Relaxed point defects in MgZnSeS (P3m1)

Each is one defect in a periodic cell, named by the atoms that it adds and removes. Nearby atoms may have rearranged, and its site needn't be the most stable one. Unless it was free, the lattice is the bulk crystal's, which may come from another functional.

Mo in place of one Mg atom (Mg11MoS12Se12Zn12, charge +4), loosely relaxed in r2SCAN:
48
Lattice="8.0343 0 -6.5249 -4.0172 6.9579 -6.5249 4.0172 6.9579 6.5249" pbc="T T T"
Mo 4.018 6.965 -12.973
Zn 2.029 5.781 -9.676
Zn 6.029 5.841 -9.691
Zn 3.989 9.27 -9.682
Se 6.005 3.477 -9.154
Se -0.005 6.991 -9.149
Se 6.049 10.431 -9.147
Se 4.014 6.964 -9.018
Mg 5.927 3.537 -6.582
Mg 0.1 7.019 -6.572
Mg 6.026 10.328 -6.57
Mg 4.014 6.956 -6.401
S 8.035 2.161 -5.766
S 4.021 2.312 -5.804
S 1.981 5.756 -5.787
S 6.069 5.797 -5.79
S -2.149 5.887 -5.777
S 0.002 9.28 -5.793
S 4.001 9.312 -5.781
S 8.038 9.281 -5.8
S 6.171 12.84 -5.768
Zn 9.684 5.63 -3.571
Zn 2.332 12.524 -3.56
Zn 4.027 2.343 -3.502
Zn 0.036 2.697 -3.547
Zn 2.041 5.805 -3.468
Zn 6.008 5.823 -3.473
Zn 4.021 9.235 -3.46
Zn 0.016 9.263 -3.49
Zn 8.022 9.275 -3.498
Se 2.056 3.484 -2.596
Se 6.002 3.507 -2.647
Se 4.024 6.947 -2.606
Se 0.034 6.966 -2.647
Se 8.015 6.989 -2.595
Se 2.002 10.392 -2.589
Se 6.024 10.403 -2.647
Mg 2.113 3.525 -0.057
Mg 6.017 3.47 -0.052
Mg 0.001 6.975 -0.058
Mg 7.95 7.01 -0.053
Mg 6.036 10.42 -0.054
Mg 4.019 6.951 -0.03
Mg 2.009 10.329 -0.045
S 2 5.803 0.732
S 6.025 5.786 0.741
S 4.03 9.265 0.749
Se 4.016 7.003 4.312

Mo in place of one Mg atom (Mg11MoS12Se12Zn12, charge +2, atomic moments summing to 1.7 μB), loosely relaxed in r2SCAN:
48
Lattice="8.0343 0 -6.5249 -4.0172 6.9579 -6.5249 4.0172 6.9579 6.5249" pbc="T T T"
Se 6.007 3.484 -9.161
Se 0.014 6.982 -9.157
Se 6.036 10.421 -9.159
Se 4.021 6.965 -9.079
Mg 5.956 3.502 -6.584
Mg 0.058 7.008 -6.579
Mg 6.035 10.36 -6.58
Mg 4.016 6.954 -6.466
S 8.029 2.218 -5.8
S 4.009 2.326 -5.782
S 1.983 5.785 -5.783
S 6.047 5.781 -5.785
S -2.088 5.851 -5.788
S 0.012 9.281 -5.775
S 4.016 9.298 -5.782
S 8.028 9.263 -5.779
S 6.109 12.793 -5.79
Zn 4.024 2.358 -3.456
Zn 2.032 5.808 -3.453
Zn 6.024 5.812 -3.454
Zn 4.024 9.266 -3.452
Zn 8.006 9.267 -3.451
Zn 0.025 2.432 -3.432
Zn 0.034 9.266 -3.447
Zn 2.099 12.685 -3.431
Zn 8.013 2.312 -3.33
Zn -2.001 5.832 -3.319
Zn 6.054 12.748 -3.322
Se 2.03 3.498 -2.584
Se 6.023 3.498 -2.616
Se 0.023 6.957 -2.615
Se 4.026 6.96 -2.611
Se 8.017 6.969 -2.58
Se 2.02 10.417 -2.578
Se 6.016 10.431 -2.613
Mg 2.078 3.509 -0.02
Mg 6.028 3.487 -0.02
Mg 0.007 6.949 -0.019
Mg 4.019 6.953 -0.034
Mg 7.972 6.997 -0.016
Mg 2.003 10.358 -0.012
Mg 6.015 10.431 -0.017
Mo -0.002 13.907 -0.003
S 2.017 5.804 0.78
S 6.016 5.799 0.783
S 4.021 9.258 0.781
Zn 1.903 5.764 3.091
Se 4.017 6.963 4.034

Mo in place of one Mg atom (Mg11MoS12Se12Zn12, atomic moments summing to 1.6 μB), relaxed in r2SCAN:
48
Lattice="8.0343 0 -6.5249 -4.0172 6.9579 -6.5249 4.0172 6.9579 6.5249" pbc="T T T"
Se 4.032 6.964 -9.227
Se 6.013 3.454 -9.137
Se 0.014 6.962 -9.139
Se 6.032 10.437 -9.141
Mg 5.923 3.532 -6.568
Mg 0.009 6.938 -6.566
Mg 4.007 6.989 -6.599
Mg 6.054 10.475 -6.559
Mo -3.865 7.058 -6.331
S 3.982 2.321 -5.763
S 7.943 2.452 -5.783
S -1.955 5.662 -5.814
S 2.02 5.799 -5.8
S 5.987 5.831 -5.782
S 8.013 9.247 -5.783
S -0.034 9.251 -5.785
S 4.028 9.3 -5.813
S 6.126 12.812 -5.827
Zn -1.977 5.753 -3.467
Zn 2.024 5.79 -3.456
Zn 4.025 9.278 -3.476
Zn 6.017 12.75 -3.505
Zn 4.009 2.333 -3.422
Zn 8.013 2.371 -3.429
Zn 6.022 5.817 -3.437
Zn 0.001 9.256 -3.44
Zn 8.012 9.264 -3.442
Se 2.002 3.487 -2.583
Se 6.005 3.5 -2.577
Se 0.005 6.932 -2.608
Se 4.011 6.968 -2.603
Se 8.03 6.955 -2.585
Se 2.01 10.419 -2.619
Se 6.014 10.443 -2.606
Mg 2.001 3.516 0.004
Mg 6.004 3.483 0.019
Mg -0.003 6.929 -0.004
Mg 4.042 6.929 -0.012
Mg 8.066 6.959 0.007
Mg 2.019 10.311 -0.037
Mg 5.99 10.423 -0.005
S 2.025 5.819 0.795
S 6.044 5.796 0.791
S 4.028 9.218 0.801
Zn 6.002 5.821 3.141
Zn 2.055 5.837 3.157
Zn 4.029 9.217 3.154
Se 4.034 6.947 4.143

Mo in place of one Mg atom (Mg11MoS12Se12Zn12, charge -2, atomic moments summing to 3.2 μB), relaxed in r2SCAN:
48
Lattice="8.0343 0 -6.5249 -4.0172 6.9579 -6.5249 4.0172 6.9579 6.5249" pbc="T T T"
Zn 2.034 5.785 -9.665
Se 6.044 3.466 -9.162
Se 5.965 10.303 -9.23
Se -0.002 6.974 -9.012
Se 4.056 6.968 -9.04
Mg 6.05 3.385 -6.562
Mg 2.058 10.433 -6.553
Mg 6.116 10.594 -6.648
Mg 2.021 3.451 -6.468
Mg 4.029 6.981 -6.475
Mg -0.096 6.941 -6.448
S 8.012 2.162 -5.891
S 4.026 2.276 -5.756
S 6.013 5.733 -5.833
S -2.134 5.822 -5.792
S 1.99 5.805 -5.773
S 0.019 9.292 -5.823
S 4.093 9.312 -5.797
S 8.014 9.258 -5.831
S 5.862 12.647 -5.385
Zn 7.993 2.239 -3.59
Zn -2.041 5.788 -3.485
Zn 5.998 5.782 -3.494
Zn 0.006 9.295 -3.486
Zn 4.059 9.294 -3.457
Zn 8.048 9.275 -3.496
Zn 4.034 2.299 -3.416
Zn 2.012 5.826 -3.415
Se 7.958 6.965 -2.709
Se 2.028 10.464 -2.665
Se 2.037 3.51 -2.627
Se 6.05 3.46 -2.629
Se -0.019 6.961 -2.638
Se 4.024 6.972 -2.611
Se 6.059 10.371 -2.501
Zn 10.132 5.797 -2.27
Mo 11.599 6.645 -0.322
Mg 8.235 6.938 -0.127
Mg 1.941 10.501 -0.062
Mg 1.951 3.475 0.005
Mg 0.041 6.9 -0.013
Mg 3.981 6.906 0.048
S 6.123 5.818 0.613
S 3.967 9.311 0.649
S 1.997 5.756 0.672
Zn 6.141 5.818 2.947
Zn 4.062 9.344 2.987
Se 4.219 7.054 3.682

Mo in place of one Mg atom (Mg11MoS12Se12Zn12, charge -4, atomic moments summing to 3.1 μB), loosely relaxed in r2SCAN:
48
Lattice="8.0343 0 -6.5249 -4.0172 6.9579 -6.5249 4.0172 6.9579 6.5249" pbc="T T T"
Zn 2.005 5.795 -9.684
Se 6.027 3.551 -9.264
Se -0.056 6.974 -9.051
Se 4.015 7.011 -8.966
Se 6.045 10.563 -8.98
Mg 6.155 3.183 -6.693
Mo 7.592 0.303 -6.589
Mg -0.152 6.971 -6.465
Mg 2.018 10.452 -6.496
Mg 4.007 6.893 -6.41
Mg 6.023 10.468 -6.439
S 6 5.637 -5.871
S -2.255 5.93 -5.863
S 8.015 9.238 -5.858
S 4.02 2.304 -5.813
S 1.916 5.815 -5.78
S -0.044 9.319 -5.809
S 4.011 9.236 -5.736
S 8.105 2.483 -5.404
S 5.983 12.648 -5.418
Zn 3.984 2.302 -3.475
Zn -2.107 5.849 -3.536
Zn 6.028 5.78 -3.533
Zn 8.098 9.277 -3.502
Zn -0.105 9.378 -3.457
Zn 1.96 5.784 -3.382
Zn 4.023 9.271 -3.351
Zn 8.044 2.429 -3.147
Se 1.934 3.414 -2.782
Se 8.038 6.944 -2.829
Se 1.976 10.509 -2.754
Se 4.022 6.925 -2.666
Se -0.08 7.026 -2.696
Se 6.081 10.377 -2.553
Se 5.923 3.499 -2.538
Zn -0.081 1.781 -2.183
Zn 10.489 6.202 -2.157
Mg 8.436 7.007 -0.257
Mg 1.902 3.402 -0.186
Mg -0.024 6.88 -0.059
Mg 1.905 10.564 -0.122
Mg 4.012 6.98 0.08
Mg 5.973 10.403 0.052
S 1.959 5.707 0.279
S 3.889 9.399 0.325
S 6.326 5.831 0.435
Se 4.064 6.93 2.697
Zn 6.153 5.826 2.786

Mo in place of one Mg atom (Mg11MoS12Se12Zn12, charge -3, atomic moments summing to 2.6 μB), relaxed in r2SCAN:
48
Lattice="8.0343 0 -6.5249 -4.0172 6.9579 -6.5249 4.0172 6.9579 6.5249" pbc="T T T"
Zn 2.033 5.795 -9.628
Se 6.029 3.483 -9.241
Se 6.005 10.375 -9.181
Se -0.007 6.986 -8.975
Se 4.058 6.972 -8.994
Mg 6.081 2.738 -6.743
Mg 6.098 10.581 -6.614
Mg 1.985 3.497 -6.464
Mg 8.013 6.823 -6.511
Mg 2.103 10.475 -6.529
Mg 4.083 6.893 -6.432
Mg -0.156 6.973 -6.415
S 6.007 5.505 -5.94
S 8 9.226 -5.881
S 8.201 2.189 -5.756
S 1.948 5.843 -5.771
S -2.219 5.856 -5.823
S 0.065 9.328 -5.801
S 4.099 9.262 -5.793
S 3.902 2.309 -5.671
S 5.895 12.589 -5.334
Zn 5.99 5.707 -3.641
Zn 8.044 2.269 -3.482
Zn -2.07 5.82 -3.517
Zn 0.017 9.324 -3.459
Zn 4.067 9.297 -3.454
Zn 8.053 9.263 -3.541
Zn 4.011 2.319 -3.368
Zn 1.979 5.834 -3.413
Se 7.868 6.959 -2.788
Se 4.028 6.946 -2.673
Se 2.047 10.494 -2.666
Se 1.992 3.521 -2.599
Se 6.046 3.459 -2.597
Se -0.043 6.984 -2.634
Se 6.07 10.369 -2.493
Zn 10.06 5.914 -2.209
Mo 11.431 6.86 -0.278
Mg 8.449 7.06 -0.185
Mg 1.918 10.52 -0.054
Mg 2.014 3.54 0.029
Mg 4.058 6.919 -0.019
S 2.048 5.826 0.637
S 6.211 5.869 0.603
S 3.946 9.318 0.614
Zn 6.139 5.871 2.935
Zn 4.037 9.321 2.951
Se 4.202 7.071 3.718

Mo in place of one Mg atom (Mg11MoS12Se12Zn12, charge -1, atomic moments summing to 3.9 μB), loosely relaxed in r2SCAN:
48
Lattice="8.0343 0 -6.5249 -4.0172 6.9579 -6.5249 4.0172 6.9579 6.5249" pbc="T T T"
Se 6.053 3.478 -9.094
Se -0.007 6.978 -9.084
Se 4.022 6.975 -9.058
Se 6.04 10.477 -9.074
Mg 6.042 3.443 -6.5
Mg 2.004 3.504 -6.513
Mg 8.021 6.945 -6.51
Mg -0.058 6.971 -6.493
Mg 4.01 6.965 -6.489
Mg 2.022 10.446 -6.502
Mg 6.05 10.476 -6.484
S 4 2.33 -5.754
S 1.988 5.822 -5.754
S 6.011 5.789 -5.752
S 0.009 9.299 -5.753
S 8.041 9.263 -5.757
S 8.036 2.42 -5.654
S -1.987 5.785 -5.695
S 4.031 9.286 -5.749
S 5.99 12.736 -5.683
Zn 4.019 2.327 -3.414
Zn 8.044 2.349 -3.358
Zn -2.005 5.809 -3.394
Zn 2.003 5.826 -3.415
Zn 6.03 5.805 -3.412
Zn -0.01 9.311 -3.414
Zn 4.023 9.296 -3.41
Zn 8.069 9.284 -3.417
Zn 6.026 12.774 -3.383
Se 1.998 3.494 -2.615
Se 6.008 3.497 -2.553
Se 0.007 6.992 -2.566
Se 4.022 6.972 -2.588
Se 8.051 6.956 -2.612
Se 6.047 10.43 -2.571
Se 2.014 10.477 -2.614
Mg 1.985 3.425 -0.022
Mg 4.022 6.966 0.012
Mg 8.112 6.974 -0.018
Mg 1.97 10.496 -0.015
S 2.005 5.772 0.679
S 6.066 5.822 0.685
S 3.992 9.309 0.68
Zn 2.003 5.792 3.012
Zn 6.064 5.831 3.02
Zn 4.02 9.297 3.016
Se 4.022 6.963 3.687
Mo 3.999 7.036 6.329

Mo in place of one Mg atom (Mg11MoS12Se12Zn12, charge +1, atomic moments summing to 2.5 μB), relaxed in r2SCAN:
48
Lattice="8.0343 0 -6.5249 -4.0172 6.9579 -6.5249 4.0172 6.9579 6.5249" pbc="T T T"
Se 4.047 6.971 -9.202
Se 6.003 3.472 -9.145
Se 0.018 6.977 -9.145
Se 6.034 10.426 -9.148
Mg 5.918 3.529 -6.572
Mg 0.057 6.964 -6.573
Mg 4.029 6.981 -6.567
Mg 6.048 10.444 -6.564
Mo -3.914 6.959 -6.386
S 3.971 2.343 -5.765
S 7.924 2.34 -5.811
S -1.939 5.683 -5.821
S 2.032 5.801 -5.794
S 6.016 5.817 -5.781
S -0.032 9.261 -5.787
S 4.025 9.303 -5.815
S 8.02 9.262 -5.787
S 6.076 12.831 -5.81
Zn 2.041 5.803 -3.453
Zn 0.019 9.256 -3.452
Zn 4.023 9.273 -3.484
Zn 8.007 9.272 -3.453
Zn 4.002 2.354 -3.431
Zn 8.005 2.367 -3.42
Zn -1.957 5.783 -3.426
Zn 6.027 5.821 -3.441
Zn 6.035 12.761 -3.416
Se 2.003 3.498 -2.572
Se 6.009 3.504 -2.592
Se 0.024 6.946 -2.608
Se 4.025 6.972 -2.601
Se 8.031 6.97 -2.58
Se 2.018 10.412 -2.608
Se 6.01 10.446 -2.619
Mg 1.993 3.499 0.01
Mg 6.003 3.482 0.004
Mg 0.003 6.941 -0.007
Mg 4.03 6.919 -0.014
Mg 7.997 7.003 0.001
Mg 2.034 10.296 -0.036
Mg 5.983 10.436 -0.013
S 2.016 5.804 0.806
S 6.03 5.79 0.802
S 4.034 9.209 0.81
Zn 1.992 5.797 3.145
Zn 6.052 5.78 3.138
Zn 4.022 9.294 3.145
Se 4.044 6.953 4.119

Mo in place of one Mg atom (Mg11MoS12Se12Zn12, charge +3, atomic moments summing to 0.9 μB), relaxed in r2SCAN:
48
Lattice="8.0343 0 -6.5249 -4.0172 6.9579 -6.5249 4.0172 6.9579 6.5249" pbc="T T T"
Zn 2.02 5.793 -9.784
Se 6.004 3.485 -9.153
Se -0.002 6.99 -9.173
Se 6.049 10.42 -9.156
Se 4.008 6.963 -9.066
Mg 5.958 3.509 -6.581
Mg 0.075 7.019 -6.599
Mg 6.043 10.355 -6.575
Mo -4 6.963 -6.53
Mg 4.021 6.953 -6.449
S 8.07 2.164 -5.79
S 4.017 2.328 -5.801
S 1.98 5.777 -5.806
S 6.066 5.785 -5.796
S -2.127 5.902 -5.78
S 0.011 9.281 -5.789
S 4.015 9.307 -5.801
S 8.043 9.27 -5.8
S 6.166 12.824 -5.848
Zn 4.029 2.355 -3.486
Zn 0.014 2.518 -3.472
Zn 9.81 5.689 -3.502
Zn 2.02 5.802 -3.484
Zn 6.016 5.814 -3.473
Zn 0.034 9.26 -3.472
Zn 4.018 9.261 -3.479
Zn 8.024 9.275 -3.485
Zn 2.142 12.639 -3.459
Zn 8.01 2.31 -3.264
Zn -2.016 5.83 -3.273
Se 6.023 10.422 -2.651
Se 2.038 3.488 -2.606
Se 6.017 3.503 -2.63
Se 0.018 6.958 -2.641
Se 4.017 6.954 -2.628
Se 8.018 6.981 -2.584
Se 2.016 10.407 -2.586
Mg 2.098 3.514 -0.052
Mg 6.025 3.49 -0.032
Mg 0.013 6.959 -0.048
Mg 4.025 6.958 -0.045
Mg 7.971 7.004 -0.019
Mg 2.011 10.351 -0.034
Mg 6.023 10.43 -0.048
S 2.018 5.803 0.757
S 6.017 5.803 0.778
S 4.025 9.265 0.769
Se 4.03 6.985 4.159

Mo in place of one Mg atom (Mg11MoS12Se12Zn12, charge +2, atomic moments summing to 1.7 μB), loosely relaxed in HSE06:
48
Lattice="8.0343 0 -6.5249 -4.0172 6.9579 -6.5249 4.0172 6.9579 6.5249" pbc="T T T"
Se 6.02 3.471 -9.153
Se -0.005 6.981 -9.148
Se 4.019 6.964 -9.073
Se 6.049 10.44 -9.15
Mg 5.96 3.497 -6.58
Mg 0.053 7.004 -6.576
Mg 6.036 10.364 -6.577
Mg 4.015 6.952 -6.46
Mo 8.033 13.907 -6.522
S 8.028 2.191 -5.812
S 4.002 2.328 -5.791
S 1.981 5.78 -5.786
S 6.05 5.78 -5.789
S -2.111 5.862 -5.807
S 0.016 9.282 -5.785
S 4.012 9.301 -5.788
S 8.028 9.256 -5.787
S 6.132 12.806 -5.807
Zn 4.005 2.354 -3.457
Zn 0.044 9.284 -3.451
Zn 8.021 9.254 -3.452
Zn 0.042 2.419 -3.43
Zn 2.023 5.79 -3.442
Zn 6.046 5.816 -3.447
Zn 4.005 9.282 -3.447
Zn 8.044 2.31 -3.33
Zn -2.019 5.813 -3.327
Zn 6.041 12.772 -3.329
Se 2.029 3.491 -2.563
Se 6.029 3.486 -2.628
Se 0.009 6.96 -2.626
Se 4.025 6.961 -2.613
Se 8.026 6.972 -2.561
Se 2.015 10.424 -2.557
Se 6.024 10.44 -2.627
Mg 2.071 3.502 -0.003
Mg 6.029 3.487 -0.04
Mg 0.005 6.945 -0.038
Mg 4.019 6.952 -0.038
Mg 7.978 6.995 0
Mg 2.001 10.363 0.003
Mg 6.011 10.432 -0.038
S 2.014 5.805 0.773
S 6.015 5.795 0.779
S 4.023 9.258 0.776
Zn 6.096 5.724 3.098
Zn 1.912 5.786 3.092
Se 4.019 6.964 4.072

Mo in place of one Mg atom (Mg11MoS12Se12Zn12, charge +1, atomic moments summing to 2.5 μB), relaxed in HSE06:
48
Lattice="8.0343 0 -6.5249 -4.0172 6.9579 -6.5249 4.0172 6.9579 6.5249" pbc="T T T"
Se 4.057 6.971 -9.193
Se 6 3.469 -9.136
Se 0.023 6.98 -9.143
Se 6.035 10.43 -9.141
Mg 5.912 3.531 -6.568
Mg 0.056 6.96 -6.569
Mg 4.026 6.981 -6.561
Mg 6.043 10.442 -6.56
Mo -3.911 6.962 -6.398
S 3.964 2.34 -5.774
S 7.916 2.329 -5.815
S -1.954 5.683 -5.834
S 2.031 5.792 -5.794
S 6.021 5.822 -5.788
S -0.028 9.263 -5.794
S 4.016 9.305 -5.81
S 8.016 9.254 -5.793
S 6.093 12.84 -5.823
Zn 0.026 9.278 -3.454
Zn 4.015 9.291 -3.467
Zn 8.019 9.254 -3.454
Zn 3.986 2.357 -3.436
Zn 8.017 2.356 -3.416
Zn -1.968 5.773 -3.43
Zn 2.029 5.79 -3.443
Zn 6.042 5.821 -3.44
Zn 6.052 12.778 -3.42
Se 2.004 3.497 -2.555
Se 6.01 3.495 -2.603
Se 0.013 6.955 -2.618
Se 4.024 6.971 -2.608
Se 8.029 6.968 -2.564
Se 2.015 10.416 -2.591
Se 6.025 10.455 -2.628
Mg 1.99 3.498 0.023
Mg 6.003 3.483 -0.016
Mg 0.006 6.939 -0.025
Mg 4.029 6.921 -0.023
Mg 7.996 6.997 0.012
Mg 2.032 10.289 -0.024
Mg 5.982 10.434 -0.033
S 2.015 5.807 0.804
S 6.025 5.786 0.8
S 4.039 9.21 0.812
Zn 1.979 5.8 3.149
Zn 6.061 5.771 3.144
Zn 4.028 9.307 3.154
Se 4.048 6.952 4.127

Mo in place of one Mg atom (Mg11MoS12Se12Zn12, atomic moments summing to 1.7 μB), relaxed in HSE06:
48
Lattice="8.0343 0 -6.5249 -4.0172 6.9579 -6.5249 4.0172 6.9579 6.5249" pbc="T T T"
Se 4.04 6.972 -9.214
Se 6.001 3.464 -9.131
Se 0.033 6.963 -9.14
Se 6.037 10.429 -9.131
Mg 5.921 3.53 -6.562
Mg 0.012 6.94 -6.564
Mg 4.007 6.986 -6.593
Mg 6.044 10.463 -6.551
Mo -3.861 7.054 -6.36
S 3.97 2.322 -5.774
S 7.95 2.456 -5.79
S -1.941 5.663 -5.804
S 2.022 5.793 -5.804
S 5.992 5.834 -5.79
S 8.011 9.237 -5.791
S -0.025 9.256 -5.791
S 4.013 9.296 -5.811
S 6.1 12.798 -5.827
Zn 2.017 5.781 -3.453
Zn 4.009 9.289 -3.465
Zn 6.042 12.744 -3.492
Zn 3.99 2.336 -3.428
Zn 8.022 2.371 -3.431
Zn -1.972 5.769 -3.449
Zn 6.033 5.818 -3.438
Zn 8.021 9.243 -3.445
Zn 0.015 9.274 -3.444
Se 2.003 3.492 -2.571
Se 6.001 3.496 -2.586
Se 0.013 6.95 -2.606
Se 4.012 6.966 -2.61
Se 8.025 6.951 -2.572
Se 2.01 10.422 -2.602
Se 6.021 10.433 -2.613
Mg 2.005 3.514 0.013
Mg 6.002 3.485 0
Mg -0.002 6.925 -0.02
Mg 4.038 6.929 -0.022
Mg 8.05 6.956 0.018
Mg 2.018 10.309 -0.023
Mg 5.986 10.425 -0.024
S 2.024 5.822 0.794
S 6.031 5.791 0.795
S 4.033 9.217 0.799
Zn 2.028 5.82 3.16
Zn 6.024 5.812 3.153
Zn 4.028 9.254 3.157
Se 4.029 6.955 4.113

Mo in place of one Mg atom (Mg11MoS12Se12Zn12, charge -1, atomic moments summing to 3.9 μB), relaxed in HSE06:
48
Lattice="8.0343 0 -6.5249 -4.0172 6.9579 -6.5249 4.0172 6.9579 6.5249" pbc="T T T"
Se 6.053 3.482 -9.087
Se -0.015 6.971 -9.082
Se 4.022 6.982 -9.061
Se 6.056 10.487 -9.067
Mg 6.048 3.441 -6.498
Mg 2.004 3.501 -6.531
Mg 8.018 6.95 -6.531
Mg -0.061 6.962 -6.492
Mg 4.009 6.962 -6.49
Mg 2.016 10.442 -6.522
Mg 6.048 10.479 -6.481
S 3.999 2.328 -5.767
S 1.992 5.816 -5.764
S 6.012 5.792 -5.768
S 0.007 9.293 -5.76
S 4.023 9.283 -5.765
S 8.04 9.264 -5.76
S 8.038 2.402 -5.668
S -2.002 5.79 -5.717
S 5.998 12.741 -5.702
Zn 4.001 2.324 -3.418
Zn 8.073 2.349 -3.363
Zn -2.031 5.807 -3.413
Zn 2.018 5.81 -3.414
Zn 6.046 5.819 -3.421
Zn 0.008 9.312 -3.411
Zn 4.008 9.3 -3.418
Zn 8.067 9.286 -3.407
Zn 6.035 12.794 -3.4
Se 2.002 3.491 -2.593
Se 6.012 3.493 -2.568
Se 0.002 6.982 -2.579
Se 4.027 6.975 -2.579
Se 8.056 6.963 -2.594
Se 6.041 10.444 -2.579
Se 2.015 10.471 -2.591
Mg 1.981 3.426 -0.007
Mg 4.02 6.965 0.025
Mg 8.108 6.966 -0.005
Mg 1.973 10.495 -0.001
S 1.996 5.777 0.678
S 6.061 5.812 0.686
S 3.999 9.311 0.684
Zn 2.005 5.815 3.023
Zn 6.042 5.812 3.034
Zn 4.036 9.303 3.033
Se 4.023 6.972 3.735
Mo 3.994 7.031 6.355

Mo in place of one Mg atom (Mg11MoS12Se12Zn12, charge +4), relaxed in HSE06:
48
Lattice="8.0343 0 -6.5249 -4.0172 6.9579 -6.5249 4.0172 6.9579 6.5249" pbc="T T T"
Mo 4.017 6.964 -12.93
Zn 2.021 5.77 -9.652
Zn 3.984 9.286 -9.654
Zn 6.051 5.847 -9.648
Se 6 3.47 -9.15
Se -0.007 7.003 -9.14
Se 6.063 10.43 -9.14
Se 4.014 6.966 -9.007
Mg 5.93 3.529 -6.583
Mg 0.09 7.015 -6.571
Mg 6.026 10.33 -6.571
Mg 4.013 6.954 -6.401
S 8.032 2.138 -5.767
S 4.012 2.316 -5.825
S 1.975 5.755 -5.794
S 6.07 5.791 -5.799
S -2.171 5.895 -5.77
S 0.006 9.281 -5.811
S 3.998 9.315 -5.791
S 8.032 9.27 -5.816
S 6.187 12.847 -5.772
Zn 0.027 2.717 -3.579
Zn 9.69 5.619 -3.59
Zn 2.353 12.529 -3.577
Zn 4.019 2.356 -3.519
Zn 2.046 5.774 -3.459
Zn 6.039 5.842 -3.465
Zn 3.989 9.248 -3.455
Zn 0.041 9.279 -3.502
Zn 8.014 9.26 -3.508
Se 2.045 3.463 -2.588
Se 5.99 3.518 -2.645
Se 4.027 6.948 -2.614
Se 0.056 6.98 -2.645
Se 8.042 6.99 -2.585
Se 1.996 10.416 -2.576
Se 6.017 10.389 -2.647
Mg 2.103 3.507 -0.056
Mg 6.019 3.471 -0.066
Mg -0.001 6.966 -0.07
Mg 7.962 7.011 -0.052
Mg 6.028 10.426 -0.069
Mg 4.02 6.949 -0.046
Mg 1.993 10.339 -0.043
S 2.002 5.793 0.709
S 6.03 5.789 0.722
S 4.019 9.268 0.72
Se 4.012 6.985 4.409

Mo in place of one Mg atom (Mg11MoS12Se12Zn12, charge -2, atomic moments summing to 3.2 μB), relaxed in HSE06:
48
Lattice="8.0343 0 -6.5249 -4.0172 6.9579 -6.5249 4.0172 6.9579 6.5249" pbc="T T T"
Zn 2.011 5.764 -9.662
Se 6.033 3.483 -9.168
Se 5.978 10.305 -9.231
Se -0.008 6.972 -9.006
Se 4.03 6.963 -9.035
Mg 6.108 10.591 -6.652
Mg 6.053 3.391 -6.566
Mg 2.021 3.454 -6.483
Mg 4.028 6.981 -6.473
Mg -0.099 6.941 -6.442
S 8.011 2.167 -5.876
S 4.025 2.277 -5.766
S 6.02 5.741 -5.843
S -2.142 5.821 -5.795
S 1.992 5.805 -5.775
S 0.026 9.298 -5.826
S 4.082 9.313 -5.805
S 8.012 9.261 -5.84
S 5.872 12.65 -5.4
Zn 7.995 2.243 -3.564
Zn -2.055 5.82 -3.478
Zn 6.009 5.771 -3.499
Zn 0.032 9.303 -3.48
Zn 4.041 9.301 -3.464
Zn 8.05 9.258 -3.496
Zn 4.019 2.291 -3.416
Zn 2.03 5.819 -3.41
Se 7.957 6.958 -2.702
Se 2.031 10.463 -2.65
Se 2.041 3.507 -2.618
Se 6.037 3.455 -2.632
Se -0.006 6.967 -2.645
Se 4.036 6.977 -2.62
Se 6.059 10.354 -2.508
Zn 10.129 5.802 -2.302
Mo 11.606 6.663 -0.328
Mg 8.229 6.933 -0.123
Mg 1.95 3.478 0.014
Mg 6.073 3.482 -0.046
Mg 0.047 6.905 -0.03
Mg 3.974 6.909 0.041
Mg 1.953 10.496 -0.048
S 6.111 5.82 0.615
S 1.994 5.76 0.68
S 3.979 9.306 0.671
Zn 6.15 5.797 2.952
Zn 4.067 9.338 3.019
Se 4.228 7.04 3.681

Mo in place of one Mg atom (Mg11MoS12Se12Zn12, charge -4, atomic moments summing to 3.1 μB), loosely relaxed in HSE06:
48
Lattice="8.0343 0 -6.5249 -4.0172 6.9579 -6.5249 4.0172 6.9579 6.5249" pbc="T T T"
Zn 1.979 5.787 -9.698
Se 6.016 3.558 -9.257
Se -0.064 6.984 -9.04
Se 3.993 7.006 -8.971
Se 6.04 10.572 -8.968
Mg 6.149 3.187 -6.692
Mo 7.596 0.312 -6.56
Mg -0.159 6.96 -6.456
Mg 2.015 10.452 -6.506
Mg 4.014 6.894 -6.405
Mg 6.034 10.469 -6.425
S 6.005 5.636 -5.886
S -2.265 5.935 -5.857
S 8.031 9.238 -5.852
S 4.02 2.308 -5.807
S 1.923 5.812 -5.794
S -0.038 9.311 -5.794
S 4.006 9.238 -5.735
S 8.106 2.476 -5.428
S 6.001 12.66 -5.44
Zn 3.971 2.318 -3.467
Zn 6.048 5.767 -3.543
Zn -2.113 5.858 -3.527
Zn 8.088 9.257 -3.487
Zn 1.98 5.756 -3.39
Zn -0.092 9.385 -3.431
Zn 4.004 9.255 -3.341
Zn 8.049 2.421 -3.165
Se 1.915 3.396 -2.77
Se 8.039 6.929 -2.818
Se 4.035 6.905 -2.664
Se -0.064 7.014 -2.707
Se 1.984 10.537 -2.747
Se 6.065 10.372 -2.551
Se 5.93 3.494 -2.536
Zn -0.094 1.795 -2.193
Zn 10.473 6.215 -2.155
Mg 1.914 3.408 -0.172
Mg 8.437 7.012 -0.249
Mg -0.028 6.885 -0.074
Mg 1.919 10.574 -0.11
Mg 5.976 10.4 0.039
Mg 4.016 6.978 0.081
S 1.958 5.72 0.273
S 3.896 9.394 0.325
S 6.329 5.83 0.407
Se 4.055 6.934 2.687
Zn 6.16 5.841 2.757
